Relaxed point defects in Li6CdGe3Te2Se4S4 (P1)

Each is one defect in a periodic cell, named by the atoms that it adds and removes. Nearby atoms may have rearranged, and its site needn't be the most stable one. Unless it was free, the lattice is the bulk crystal's, which may come from another functional.

Se in place of one Ge atom (Cd3Ge8Li18S12Se13Te6, charge +2), loosely relaxed in r2SCAN:
60
Lattice="-8.179 5.72 0.069 1.9452 2.8366 10.1874 8.1627 11.4169 -0.0977" pbc="T T T"
Te -6.162 7.204 0.052
Se 3.984 9.679 1.674
Li 5.543 13.572 1.823
Se -4.125 4.115 1.912
Li -2.166 13.883 1.917
Li -2.311 8.311 1.975
Ge 1.958 8.474 2.015
Se -4.4 9.794 2.039
Te -0.123 10.051 2.048
Ge 2.054 14.257 2.043
Te -0.132 15.707 2.087
Ge -6.183 8.283 2.451
Te -0.4 3.713 2.739
Cd 3.772 11.005 3.894
Se 1.975 7.215 3.981
Se 2.122 13.021 4.063
Se 6.611 13.4 4.133
Cd -3.797 5.566 4.166
Se -1.908 7.386 4.232
Cd -4.024 11.346 4.209
Se -1.999 13.029 4.209
Se -6.005 7.016 4.395
Li -0.016 11.588 4.423
Li 0.036 17.15 4.447
Li -0.051 5.827 4.614
Li 1.815 8.71 6.131
Se 4.146 9.946 6.195
S -0.187 9.987 6.157
Ge -2.002 14.332 6.197
S -0.205 15.603 6.175
Ge -1.982 8.695 6.252
Li 1.884 14.399 6.297
Ge 6.405 14.562 6.334
Se 4.286 15.606 6.294
Li 1.931 2.882 6.375
Se -4.047 9.914 6.39
S 0.037 4.386 6.467
Li 4.081 12.064 7.697
S 6.277 12.903 7.739
S -2.097 12.999 7.939
Li -4.057 6.229 7.987
Li 4.025 6.169 7.974
S -1.99 7.332 7.977
Li -0.13 11.54 8.012
S 1.927 12.953 8.217
Li -0.02 17.036 8.174
S 1.851 7.399 8.26
S 1.94 18.585 8.268
Li -0.136 5.776 8.404
Li 6.279 13.997 9.803
Te 4.041 10.079 9.913
Ge 10.014 14.16 9.941
Li -1.933 8.442 10.016
S 0.066 9.912 10.047
Li -1.896 14 10.04
Ge 1.85 14.24 9.978
Te 4.054 15.717 10.022
Se 1.786 8.578 10.073
S 8.188 15.375 10.074
S 0.023 15.441 10.155

Se in place of one Ge atom (Cd3Ge8Li18S12Se13Te6, charge +1, atomic moments summing to 0.6 μB), loosely relaxed in r2SCAN:
60
Lattice="-8.179 5.72 0.069 1.9452 2.8366 10.1874 8.1627 11.4169 -0.0977" pbc="T T T"
Se 4.127 9.875 1.832
Li 5.475 13.496 1.811
Se -4.142 4.098 1.94
Li -2.179 13.89 1.917
Li -2.281 8.294 1.95
Ge 2.154 8.525 1.979
Se -4.377 9.792 2.031
Te -0.038 9.997 2.036
Ge 2.037 14.25 2.058
Te -0.134 15.711 2.069
Ge -6.217 8.339 2.384
Te -0.468 3.744 2.561
Se 2.02 7.277 3.974
Cd 3.862 11.159 4.055
Se 2.051 13.036 4.093
Se 6.587 13.406 4.092
Cd -3.833 5.631 4.153
Se -1.905 7.395 4.231
Cd -4.041 11.362 4.201
Se -1.979 13.014 4.214
Se -6.049 7.074 4.341
Li -0.034 11.51 4.415
Li 0.012 17.168 4.44
Li -0.016 5.821 4.482
Li 1.814 8.653 6.229
S -0.19 9.961 6.197
Ge -1.996 14.315 6.214
S -0.21 15.611 6.178
Ge -1.993 8.683 6.264
Se 4.15 9.914 6.264
Li 1.874 14.399 6.319
Ge 6.379 14.583 6.261
Se 4.25 15.625 6.251
Li 1.911 2.909 6.359
S 0.01 4.416 6.388
Se -4.048 9.923 6.386
S 6.256 12.938 7.686
Li 4.099 11.996 7.836
S -2.075 12.96 7.939
Li -4.107 6.201 7.98
Li 3.986 6.213 7.993
S -2.048 7.295 7.965
Li -0.12 11.462 8.109
S 1.936 12.934 8.217
Li -0.069 17.032 8.184
S 1.906 18.589 8.247
S 1.782 7.306 8.301
Li -0.152 5.776 8.36
Li 6.286 13.957 9.797
Te 4.382 10.172 9.928
Ge 10 14.171 9.922
Li -1.99 8.368 10.023
Li -1.836 13.977 10.04
Ge 1.885 14.209 9.993
S 8.169 15.374 10.03
Te 4.069 15.72 10.026
Se 1.731 8.599 10.07
S -0.102 9.829 10.108
Te -4.22 10.024 10.216
S 0.069 15.423 10.163

Te in place of one Li atom (Cd3Ge9Li17S12Se12Te7, charge +1), loosely relaxed in r2SCAN:
60
Lattice="-8.179 5.72 0.069 1.9452 2.8366 10.1874 8.1627 11.4169 -0.0977" pbc="T T T"
S -1.849 12.675 0.027
Ge 8.099 11.521 0.11
S 6.261 12.696 0.061
Se -3.974 9.821 1.778
Se 4.031 9.789 1.821
Li -2.085 8.146 1.929
Ge -5.98 8.607 1.909
Se -4.182 4.207 2.004
Te 0.014 4.309 1.96
Li -2.152 13.981 1.967
Li -2.205 2.662 2.056
Ge 2.081 8.467 2.059
Te -0.052 9.994 2.075
Ge 2.065 14.265 2.163
Te -0.081 15.799 2.332
Se -6.145 7.492 3.943
Se 2.09 7.171 4.031
Cd -3.939 11.285 4.027
Cd 4.133 11.28 4.036
Se 2.023 12.938 4.092
Cd -4.068 5.796 4.181
Se -1.827 7.183 4.212
Se -1.934 13.003 4.212
Se 6.128 13.045 4.194
Li 0.088 5.654 4.397
Li -0.024 11.465 4.445
Li 8.185 11.71 4.584
Ge -1.784 8.543 6.191
Li 1.934 8.531 6.228
Se -3.814 9.766 6.206
Se 4.11 9.849 6.226
S -0.026 9.863 6.183
Ge -2.029 14.315 6.21
Ge 5.802 14.263 6.184
S -0.258 15.649 6.22
Se 3.882 15.666 6.232
Li 1.705 14.304 6.29
S -0.568 4.252 6.405
Te 1.518 2.955 6.717
Li 4.061 6.105 7.755
S -1.973 7.189 7.931
Li 3.934 11.788 7.924
S -2.034 12.915 7.906
S 5.967 12.961 7.931
Li -4.116 6.209 7.992
Li 7.821 11.263 8.146
Li -0.095 11.362 8.149
S 1.949 7.171 8.222
S 1.882 12.947 8.27
Li -0.038 5.751 8.4
S 1.756 18.621 8.641
Ge 1.89 8.524 9.941
Li -1.776 14.084 9.9
Li -1.805 8.314 9.974
Te -4.079 9.965 9.971
Te 4.1 9.969 10.003
Li 6.271 14.123 9.955
Ge 1.872 14.231 10.03
S 0.088 9.754 10.113
Te 4.027 15.804 10.079

Te in place of one Li atom (Cd3Ge9Li17S12Se12Te7, charge +3), loosely relaxed in r2SCAN:
60
Lattice="-8.179 5.72 0.069 1.9452 2.8366 10.1874 8.1627 11.4169 -0.0977" pbc="T T T"
Se 4.084 9.788 1.801
Ge 1.989 14.161 1.804
Li -2.148 2.401 1.906
Se -4.145 3.924 1.938
Li -2.128 13.968 1.912
Te -0.112 4.264 2.021
Te -2.42 8.241 2.047
Te -0.056 15.753 2.011
Ge 2.146 8.511 2.125
Se -4.339 10.141 2.138
Ge -6.172 8.494 2.206
Te 0.151 10.426 2.404
Se 1.765 12.432 3.534
Cd 4.264 11.231 4.044
Cd -4.271 5.467 4.081
Se 1.903 7.334 4.125
Se 6.19 12.976 4.096
Se -6.156 7.304 4.21
Se -2.039 13.19 4.247
Li -0.054 5.763 4.327
Cd 4.113 5.886 4.413
Se -2.117 7.247 4.42
Li 8.14 11.493 4.375
Li -0.265 11.914 5.213
S -0.296 4.244 6.11
Ge 6.138 14.292 6.09
Se 4.01 15.44 6.133
Ge 6.147 8.737 6.218
S -0.158 15.621 6.185
Li 1.73 2.977 6.325
Li 1.885 8.64 6.343
S -0.176 9.902 6.339
Se 4.094 9.954 6.314
Ge -2.022 8.748 6.447
Se -4.079 9.904 6.44
Li 1.769 14.33 6.637
Li -4.171 6.153 7.748
S 6.169 12.947 7.819
S -2.045 7.161 7.933
Li 4.076 11.931 7.925
S -1.98 12.992 7.935
Li 4.155 6.153 7.991
Li -0.05 5.623 8.13
Li 8.107 11.438 8.051
S 2.009 7.109 8.177
S 1.944 18.658 8.191
Li -0.14 11.375 8.3
S 1.882 12.786 8.469
Li 6.416 14.052 9.849
Te 4.089 15.691 9.784
Ge 2.041 8.379 9.934
Ge 1.931 2.817 9.964
Li -1.828 8.205 10.047
Li -1.782 14.113 9.97
Ge 1.878 14.323 10.002
S 0.147 4.067 10.11
S 0.181 9.567 10.063
Te 4.097 10.026 10.061
Te -3.987 10.006 10.166
S 0.089 15.535 10.157

Te in place of one Li atom (Cd3Ge9Li17S12Se12Te7, charge -1), relaxed in r2SCAN:
60
Lattice="-8.179 5.72 0.069 1.9452 2.8366 10.1874 8.1627 11.4169 -0.0977" pbc="T T T"
Te -5.966 7.147 0.116
Te -2.979 8.358 0.993
Li -2.316 2.472 1.927
Se 4.183 9.815 1.902
Li -2.133 13.852 1.945
Te -0.087 9.77 1.991
Se -4.182 4.119 2.058
Te -0.279 4.303 2.073
Ge 2.2 8.525 2.123
Ge 2.006 14.242 2.112
Te -0.154 15.723 2.066
Ge 1.853 2.765 2.29
Se -4.639 10.128 2.264
Se 1.985 7.286 4.132
Cd 4.153 11.412 4.087
Se 1.93 12.908 4.062
Se 6.2 13.078 4.147
Cd -3.955 5.801 4.188
Se -2.041 7.592 4.226
Se -6.254 7.208 4.326
Li -0.109 11.337 4.326
Se -1.957 13.005 4.257
Li -0.188 5.926 4.406
Li 8.047 11.461 4.363
Cd -4.031 11.445 4.57
S -0.221 4.282 6.168
S -0.189 9.917 6.219
Se 4.133 9.898 6.232
Li 1.849 14.348 6.246
Ge -1.986 14.38 6.224
Ge 6.149 14.4 6.156
S -0.186 15.658 6.203
Se 4.106 15.65 6.224
Li 1.79 2.945 6.384
Ge -1.967 8.594 6.354
Li 1.849 8.618 6.365
Se -4.039 9.837 6.596
S 6.149 12.98 7.84
Li 4.092 11.821 7.933
S -1.971 13.001 7.921
Li -4.143 6.191 8.04
Li 4.237 6.069 8.1
S -1.996 7.186 8.056
Li -0.028 11.53 8.058
Li -0.044 5.678 8.202
S 2.118 7.08 8.246
S 2.001 12.952 8.208
Li -0.094 17.106 8.195
S 1.871 18.649 8.292
S 0.271 9.574 9.631
Li 6.298 14.022 9.928
Ge 1.85 2.902 10.039
Ge 2.109 8.418 9.992
Ge 1.925 14.159 10.041
Li -1.747 8.293 10.102
Te 4.293 9.958 10.076
Li -1.655 13.839 10.073
S 8.135 15.488 10.061
Te 4.088 15.71 10.08
S 0.122 15.41 10.176

Te in place of one Li atom (Cd3Ge9Li17S12Se12Te7, charge -3), loosely relaxed in r2SCAN:
60
Lattice="-8.179 5.72 0.069 1.9452 2.8366 10.1874 8.1627 11.4169 -0.0977" pbc="T T T"
Te 2.137 7.119 0.031
Te -5.857 7.038 0.157
Te -2.741 7.886 0.713
Li -2.225 2.377 1.937
Se 4.141 9.794 1.923
Li -2.187 13.865 1.98
Te -0.183 15.742 2.04
Se -4.111 4.019 2.065
Te -0.219 4.208 2.088
Te -0.65 10.181 2.13
Ge 1.983 14.266 2.129
Se -3.841 10.102 2.211
Ge -5.954 8.687 2.315
Ge 1.903 8.681 2.309
Cd -3.957 5.77 4.14
Cd 4.128 11.347 4.057
Se 1.947 12.941 4.107
Se -1.964 7.472 4.158
Se 6.188 13.007 4.195
Se -6.164 7.246 4.258
Se 1.936 7.17 4.282
Li 8.135 11.485 4.32
Li -0.155 5.8 4.413
Li -0.129 11.522 4.448
Se -1.973 13.136 4.364
Cd -4.029 11.515 4.479
S -0.251 4.193 6.179
Ge -1.997 8.551 6.247
S -0.227 9.909 6.174
Ge 6.096 14.349 6.179
Se 4.064 15.614 6.191
S -0.214 15.726 6.227
Li 1.824 2.911 6.308
Ge 6.14 8.75 6.251
Se 4.058 9.953 6.302
Li 1.78 14.345 6.329
Li 1.824 8.524 6.425
Se -4.014 9.824 6.466
S -2.067 7.094 7.918
S 6.041 12.972 7.898
Li 3.938 17.538 7.928
Li 8.037 11.535 8.04
S -1.98 13.082 8.022
Li -0.109 11.506 8.128
Li 3.971 11.806 8.083
Li -0.043 5.649 8.15
S 2.224 6.861 8.202
Li -3.808 11.621 8.188
S 1.836 18.656 8.212
S 1.878 13 8.349
S 0.269 9.14 9.323
Ge 1.854 2.958 9.955
Li -1.8 8.062 10.042
Ge 2.159 8.189 9.974
Li 6.263 14.013 10
S 8.079 15.504 9.989
S -0.026 15.713 10.025
Li -1.791 14.127 10.132
Ge 1.676 14.324 10.12
Te 3.992 15.681 10.127

Te in place of one Li atom (Cd3Ge9Li17S12Se12Te7, charge +2, atomic moments summing to 0.6 μB), loosely relaxed in r2SCAN:
60
Lattice="-8.179 5.72 0.069 1.9452 2.8366 10.1874 8.1627 11.4169 -0.0977" pbc="T T T"
S -1.868 12.643 0.001
S 6.278 12.699 0.005
Ge -0.054 0.108 0.136
Se 4.032 9.804 1.845
Li -2.103 8.182 1.929
Se -4.018 9.838 1.875
Li -2.221 13.921 1.941
Li -2.211 2.622 2.029
Se -4.19 4.162 1.963
Te -0.025 4.325 2.014
Ge -6.022 8.645 1.987
Ge 2.068 8.507 2.073
Te -0.071 10.01 2.083
Ge 2.053 14.224 2.138
Te -0.134 15.719 2.2
Se -6.177 7.28 3.916
Cd -3.961 11.416 4.037
Se 2.058 7.238 4.061
Cd 4.133 11.295 4.061
Se 2.025 12.949 4.096
Cd -3.99 5.645 4.166
Se -1.902 7.23 4.217
Se -1.911 13.028 4.217
Se 6.153 13.055 4.192
Li 0.056 5.762 4.388
Li -0.017 11.47 4.451
Li 8.076 11.537 4.458
Ge -1.841 8.531 6.211
Se -3.858 9.894 6.249
S -0.113 9.873 6.199
Se 4.13 9.865 6.248
Ge 5.883 14.245 6.199
Ge -2.017 14.326 6.224
S -0.231 15.637 6.218
Li 1.914 8.589 6.262
Li 1.725 14.289 6.304
Se 3.959 15.624 6.264
S -0.463 4.286 6.356
Te 1.615 2.912 6.476
Li 4.053 6.199 7.868
S -2.018 7.195 7.947
Li 3.991 11.809 7.931
S -2.018 12.918 7.912
S 6.06 12.954 7.938
Li 4.051 17.566 7.942
Li 7.863 11.235 8.141
S 1.933 7.205 8.245
Li -0.084 11.375 8.169
S 1.906 12.917 8.265
Li -0.053 5.799 8.402
S 1.835 18.652 8.52
Li -1.801 14.051 9.935
Li -1.797 8.33 9.985
Ge 1.894 8.558 9.964
Te -4.071 10.002 10.045
Te 4.109 9.984 10.027
Li 6.289 14.109 9.976
Ge 1.856 14.205 10.02
S 0.083 9.769 10.142
Te 4.03 15.751 10.064

Te in place of one Li atom (Cd3Ge9Li17S12Se12Te7, charge +4, atomic moments summing to 0.7 μB), loosely relaxed in r2SCAN:
60
Lattice="-8.179 5.72 0.069 1.9452 2.8366 10.1874 8.1627 11.4169 -0.0977" pbc="T T T"
S -1.908 6.722 0.042
Se 4.146 9.823 1.811
Ge 1.995 14.185 1.756
Li -2.17 2.359 1.895
Se -4.129 3.922 1.893
Li -2.104 13.969 1.89
Te -2.231 8.321 2.048
Se -4.321 10.028 2.004
Te -0.049 15.756 1.989
Te -0.116 4.206 2.129
Ge -6.189 8.402 2.167
Ge 2.21 8.583 2.195
Te 0.31 10.578 2.476
Se 1.812 12.481 3.56
Cd -4.268 5.409 4.051
Cd 4.335 11.231 4.063
Se 6.236 12.98 4.097
Se -6.12 7.267 4.187
Se 1.948 7.34 4.15
Se -2.008 13.147 4.198
Cd 4.139 5.849 4.298
Li -0.018 5.783 4.375
Se -2.119 7.238 4.357
Li -0.016 17.184 4.45
Li -0.253 12.092 5.458
S -0.29 4.247 6.133
Ge 6.154 14.283 6.096
Se 4.017 15.414 6.116
Ge 6.131 8.71 6.164
S -0.149 15.554 6.155
Li 1.707 2.951 6.303
S -0.183 9.936 6.336
Se 4.101 9.94 6.31
Li 1.878 8.665 6.37
Ge -2.044 8.817 6.425
Se -4.113 9.922 6.376
Li 1.792 14.347 6.747
Li -4.192 6.155 7.688
S -2.054 7.161 7.826
S 6.17 12.922 7.808
Li 4.052 6.228 7.933
Li 4.082 11.905 7.935
S -2.007 12.944 7.866
Li -0.089 17.118 8.088
Li -0.061 5.617 8.152
S 1.916 18.625 8.154
S 1.905 7.237 8.304
Li -0.174 11.36 8.361
S 1.882 12.74 8.546
Li 6.4 14.041 9.828
Te 4.101 15.701 9.758
Ge 1.893 2.785 9.924
Li -1.779 14.11 9.867
Li -1.999 8.156 9.985
Ge 1.906 14.339 10.016
S 8.288 15.466 9.995
Ge 2.008 8.404 10.118
Te -4.061 10.014 10.078
Te 4.063 10.046 10.154
S 0.094 15.511 10.155

Te in place of one Li atom (Cd3Ge9Li17S12Se12Te7, charge -2, atomic moments summing to 0.6 μB), relaxed in r2SCAN:
60
Lattice="-8.179 5.72 0.069 1.9452 2.8366 10.1874 8.1627 11.4169 -0.0977" pbc="T T T"
Te -5.977 7.108 0.126
Te -3.039 8.441 1.01
Li -2.291 2.429 1.899
Te -0.183 9.725 1.939
Se 4.258 9.807 1.913
Li -2.144 13.774 1.931
Se -4.105 4.116 2.05
Te -0.384 4.369 2.067
Ge 2.189 8.603 2.149
Ge 2.003 14.271 2.134
Te -0.267 15.73 2.067
Se -4.698 10.187 2.289
Ge 1.794 2.751 2.353
Cd 4.176 11.423 4.07
Se 1.933 12.855 4.085
Se 6.238 13.075 4.149
Cd -3.926 5.778 4.16
Se 1.983 7.308 4.152
Se -2.031 7.588 4.248
Li -0.107 11.297 4.297
Se -1.942 12.985 4.263
Li -0.174 5.929 4.396
Se -6.214 7.145 4.417
Li 8.074 11.445 4.356
Cd -4.046 11.457 4.572
S -0.189 4.278 6.164
S -0.19 9.919 6.218
Se 4.153 9.908 6.221
Li 1.868 14.326 6.212
Ge -1.982 14.371 6.221
Ge 6.179 14.395 6.155
S -0.177 15.638 6.191
Se 4.138 15.63 6.207
Li 1.82 2.922 6.4
Ge -1.973 8.6 6.364
Li 1.861 8.633 6.366
Se -4.033 9.858 6.609
S 6.174 12.971 7.84
Li 4.103 11.823 7.929
S -1.981 13.001 7.925
Li -0.03 11.55 8.024
Li 4.037 17.547 7.964
S -1.988 7.182 8.059
Li -0.012 5.702 8.183
Li 4.22 6.067 8.158
S 1.998 12.943 8.175
Li -0.071 17.103 8.164
S 2.113 7.134 8.268
S 1.891 18.612 8.28
S 0.234 9.657 9.628
Li 6.336 14.021 9.937
Ge 1.861 2.859 10.041
Ge 2.058 8.482 10.014
Ge 1.906 14.145 10.017
S 8.171 15.503 9.995
Li -1.735 8.303 10.105
Te 4.258 9.998 10.097
Li -1.711 13.89 10.074
S 0.112 15.421 10.116
Te 4.08 15.654 10.1

Te in place of one Cd atom (Cd2Ge9Li18S12Se12Te7, charge +2), loosely relaxed in r2SCAN:
60
Lattice="-8.179 5.72 0.069 1.9452 2.8366 10.1874 8.1627 11.4169 -0.0977" pbc="T T T"
S 6.263 12.591 -0.073
Se -4.145 9.583 1.75
Li -2.092 8.167 1.919
Se 4.059 9.8 1.939
Li -2.129 13.95 1.905
Li -2.178 2.477 1.976
Se -4.114 4.091 1.956
Te -0.096 10.036 2.047
Te -0.064 4.264 2.098
Ge -6.159 8.406 2.112
Ge 2.067 8.575 2.055
Ge 2.066 14.237 2.072
Te -0.076 15.735 2.065
Cd 4.16 11.436 4.116
Te -4.026 11.484 4.09
Se 1.974 12.983 4.062
Cd -4.017 5.603 4.178
Se -6.131 7.26 4.155
Se -1.935 7.313 4.217
Se 1.94 7.338 4.176
Se 6.225 13.047 4.184
Se -1.991 13.064 4.315
Li -0.004 11.475 4.388
Li 8.129 11.519 4.381
Li -0.087 5.685 4.489
Ge -1.864 8.608 6.179
Se -4.024 10.039 6.22
S -0.151 9.959 6.191
Ge 6.145 14.328 6.205
S -0.22 15.597 6.175
Li 1.72 2.921 6.276
S -0.245 4.237 6.298
Ge 6.133 8.714 6.345
Se 4.097 9.905 6.287
Li 1.846 14.32 6.286
Se 4.098 15.581 6.259
Li 1.86 8.672 6.481
S -2.127 7.36 7.93
Li 4.043 11.893 7.942
S 6.14 12.911 7.887
Li 4.008 17.547 7.876
S -2.047 12.938 7.991
Li 4.015 6.212 8.059
Li -0.068 11.402 8.232
S 1.911 12.918 8.246
Li -0.099 17.109 8.152
S 1.893 18.624 8.183
Li -0.166 5.659 8.268
S 1.876 7.169 8.312
Li 6.322 13.996 9.941
Ge 9.976 14.16 9.898
Li -1.823 8.353 10.05
Li -1.801 14.071 10.012
Ge 1.898 14.254 9.967
Te 4.104 15.711 10.03
Ge 1.866 8.488 10.055
Te -4.16 9.892 10.078
Te 4.097 9.968 10.082
S 0.091 9.755 10.167
S 0.092 15.484 10.164

Te in place of one Cd atom (Cd2Ge9Li18S12Se12Te7, charge +1, atomic moments summing to 0.6 μB), loosely relaxed in r2SCAN:
60
Lattice="-8.179 5.72 0.069 1.9452 2.8366 10.1874 8.1627 11.4169 -0.0977" pbc="T T T"
Se -4.248 9.623 1.744
Li -2.21 2.476 1.936
Li -2.174 8.202 1.936
Se 4.016 9.847 1.882
Se -4.15 4.087 1.975
Te -0.119 4.268 2.038
Ge 2.011 8.602 2.043
Te -0.164 10.083 2.039
Li -2.232 13.927 1.98
Ge -6.209 8.415 2.107
Ge 2.034 14.228 2.089
Te -0.131 15.719 2.075
Se 1.985 7.321 4.014
Cd 4.154 11.413 4.077
Se 1.969 12.973 4.079
Se 6.206 13.049 4.144
Cd -3.997 5.64 4.167
Se -6.153 7.251 4.151
Se -1.918 7.31 4.244
Te -3.7 11.176 4.277
Li -0.01 5.728 4.407
Li 8.11 11.522 4.367
Se -1.948 13.1 4.406
Li -0.025 11.45 4.452
S -0.206 4.22 6.215
Ge 6.156 14.348 6.154
Se 4.112 15.601 6.24
S -0.209 15.675 6.214
Li 1.763 2.895 6.271
Ge -1.795 8.504 6.288
Li 1.917 8.601 6.303
Ge 6.142 8.765 6.348
S -0.107 9.903 6.253
Se 4.094 9.954 6.28
Li 1.827 14.366 6.271
Se -3.875 9.852 6.454
Li 4.004 11.954 7.914
S 6.126 12.958 7.855
Li 4.057 17.556 7.887
S -1.974 7.173 8.004
S -2.038 13.007 8.027
Li 4.064 6.206 8.085
Li 8.055 11.437 8.093
Li -0.048 5.603 8.225
Li -0.089 11.411 8.236
S 1.863 12.983 8.246
S 1.904 18.601 8.186
S 1.924 7.196 8.26
Li 6.283 14.038 9.915
Ge 9.977 14.14 9.899
Li -1.821 8.311 10.048
Ge 1.868 8.516 10.003
Te 4.035 10.046 10.023
Ge 1.811 14.303 9.984
Te 4.044 15.72 10.032
Te -4.179 9.864 10.103
Li -1.882 14.14 10.054
S 8.211 15.419 10.08
S 0.066 9.752 10.177
S 0.024 15.563 10.16

Te in place of one Ge atom (Cd3Ge8Li18S12Se12Te7, charge +2), loosely relaxed in r2SCAN:
60
Lattice="-8.179 5.72 0.069 1.9452 2.8366 10.1874 8.1627 11.4169 -0.0977" pbc="T T T"
Te -6.176 7.191 0.049
Se 4.048 9.764 1.751
Li 5.487 13.502 1.816
Se -4.118 4.105 1.916
Li -2.159 13.889 1.927
Li -2.347 8.369 1.989
Ge 2.03 8.53 2.029
Se -4.462 9.823 2.036
Ge 2.045 14.271 2.048
Te -0.093 10.054 2.051
Te -0.128 15.713 2.064
Ge -6.206 8.268 2.442
Te -0.464 3.637 2.74
Se 1.97 7.221 3.963
Cd 3.832 11.117 3.957
Se 2.091 13.046 4.073
Cd -3.793 5.569 4.164
Se -1.91 7.392 4.22
Cd -4.036 11.348 4.221
Se -2.005 13.026 4.219
Se 6.561 13.316 4.155
Se -6.014 7.003 4.384
Li -0.025 11.579 4.429
Li 0.038 17.122 4.44
Li -0.064 5.811 4.57
Li 1.821 8.705 6.111
S -0.183 9.986 6.17
Se 4.141 9.951 6.211
Ge -2.009 14.335 6.207
S -0.214 15.607 6.186
Ge -1.971 8.686 6.253
Li 1.879 14.417 6.304
Ge 6.388 14.536 6.332
Se 4.282 15.604 6.286
Li 1.928 2.862 6.364
S 0.024 4.353 6.416
Se -4.046 9.886 6.384
Li 4.072 12.086 7.682
S 6.27 12.907 7.77
Li 4.039 6.131 7.94
S -2.105 12.994 7.943
Li -4.052 6.232 7.98
S -1.979 7.322 7.978
Li -0.135 11.541 8.028
S 1.878 7.315 8.166
S 1.922 12.963 8.217
Li -0.031 17.032 8.183
Li -0.128 5.753 8.345
S 1.936 18.573 8.26
Li 6.283 14.01 9.824
Te 4.169 10.175 9.903
Ge 10.002 14.157 9.927
Li -1.942 8.443 10.021
Li -1.872 14.003 10.031
Ge 1.863 14.243 9.985
S 8.189 15.393 10.039
Te 4.062 15.734 10.019
Te 1.862 8.54 10.147
S -0.004 9.962 10.084
S 0.036 15.441 10.168

Te in place of one Ge atom (Cd3Ge8Li18S12Se12Te7, charge +1, atomic moments summing to 0.6 μB), loosely relaxed in r2SCAN:
60
Lattice="-8.179 5.72 0.069 1.9452 2.8366 10.1874 8.1627 11.4169 -0.0977" pbc="T T T"
S -1.871 12.624 0.002
Li 5.646 13.616 1.801
Se -4.146 4.087 1.962
Li -2.279 8.344 1.991
Se -4.353 9.837 1.98
Se 4.149 9.943 1.966
Li -2.195 13.915 1.959
Ge 2.173 8.644 2.108
Te -0.053 10.032 2.058
Ge 2.031 14.233 2.081
Te -0.128 15.713 2.056
Te -0.365 3.896 2.346
Ge -6.197 8.379 2.286
Se 1.994 7.252 3.994
Se 2.013 12.995 4.082
Cd -3.916 5.621 4.18
Se -1.947 7.363 4.231
Cd -4.036 11.367 4.198
Cd 4.201 11.475 4.154
Se -1.983 13.02 4.249
Se 6.333 13.109 4.173
Se -6.117 7.124 4.257
Li -0.065 5.783 4.424
Li -0.048 11.504 4.459
Li -0.033 17.145 4.45
S -0.114 4.27 6.247
Li 1.842 8.672 6.177
S -0.201 9.936 6.229
Ge -2.03 14.348 6.241
Ge 6.249 14.42 6.211
S -0.224 15.612 6.215
Li 1.855 2.879 6.32
Ge -1.998 8.647 6.258
Se -4.065 9.869 6.347
Se 4.119 9.929 6.262
Li 1.827 14.361 6.292
Se 4.171 15.586 6.257
Li 4.051 12.022 7.795
S 6.196 12.955 7.833
Li 4.044 6.111 7.915
Li -4.101 6.164 7.981
S -2.026 7.256 7.963
S -2.1 12.98 7.965
Li -0.156 11.481 8.111
Li -0.169 5.667 8.21
S 1.858 7.215 8.212
S 1.892 12.931 8.244
Li -0.1 17.059 8.186
S 1.911 18.576 8.225
Li 6.304 14 9.914
Ge 10.009 14.158 9.901
Li -1.936 8.319 10.031
Te 4.465 10.352 9.985
Li -1.822 14.037 10.022
Ge 1.881 14.234 10.002
S 8.213 15.414 10.001
Te 4.074 15.714 10.035
Te 1.95 8.54 10.145
S -0.037 9.815 10.182
Te -4.166 9.992 10.156

Li in place of one S atom (Cd3Ge9Li19S11Se12Te6, charge +1), loosely relaxed in r2SCAN:
60
Lattice="-8.179 5.72 0.069 1.9452 2.8366 10.1874 8.1627 11.4169 -0.0977" pbc="T T T"
S -1.857 6.854 0.172
Se -4.163 9.83 1.872
Se 4.082 9.793 1.862
Li -2.226 2.497 1.969
Se -4.157 4.112 1.968
Li -2.175 8.293 2.014
Ge 2.106 8.529 2.046
Te -0.063 10.017 2.032
Li -2.164 13.861 1.963
Te -0.079 4.249 2.133
Ge 2.033 14.239 2.085
Te -0.128 15.735 2.102
Ge -6.098 8.5 2.229
Se 1.977 7.266 4.027
Cd -4.01 11.474 3.986
Cd 4.206 11.381 4.068
Se 2.037 12.99 4.061
Cd -4.014 5.62 4.192
Se -6.115 7.292 4.231
Se 6.23 13.073 4.163
Se -1.978 7.355 4.275
Li 0.034 11.524 4.322
Se -1.944 13.054 4.314
Li 8.122 11.527 4.429
Li -0.069 5.796 4.467
S -0.219 4.253 6.242
Li 1.862 8.681 6.22
Se 4.026 9.97 6.237
Li 1.732 14.398 6.242
Ge 6.155 14.357 6.18
S -0.292 15.664 6.221
Li 1.82 3.002 6.346
Ge -2.024 8.598 6.283
Se -3.977 10.049 6.309
S -0.262 10.007 6.275
Li -1.967 11.652 6.337
Se 4.093 15.589 6.261
Ge 6.096 8.63 6.509
Li 4.004 11.965 7.79
S 6.123 12.973 7.885
Li 4.009 17.563 7.898
S -2.07 7.265 8.002
Li 3.725 5.995 8.11
Li 8.06 11.424 8.069
Li -0.143 5.669 8.22
S 1.834 12.958 8.209
S 1.91 18.678 8.241
S 1.825 7.296 8.269
Li 0.584 10.912 8.398
Li -1.861 14.045 9.906
Li 6.324 14.061 9.934
Te 4.052 10.006 9.982
Ge 1.852 14.246 9.985
Ge 9.997 14.2 9.962
Te 4.045 15.72 10.035
Li -1.833 8.327 10.06
Ge 1.903 8.469 10.12
S 0.024 15.451 10.141
S 8.234 15.492 10.096
Te -4.093 9.952 10.195
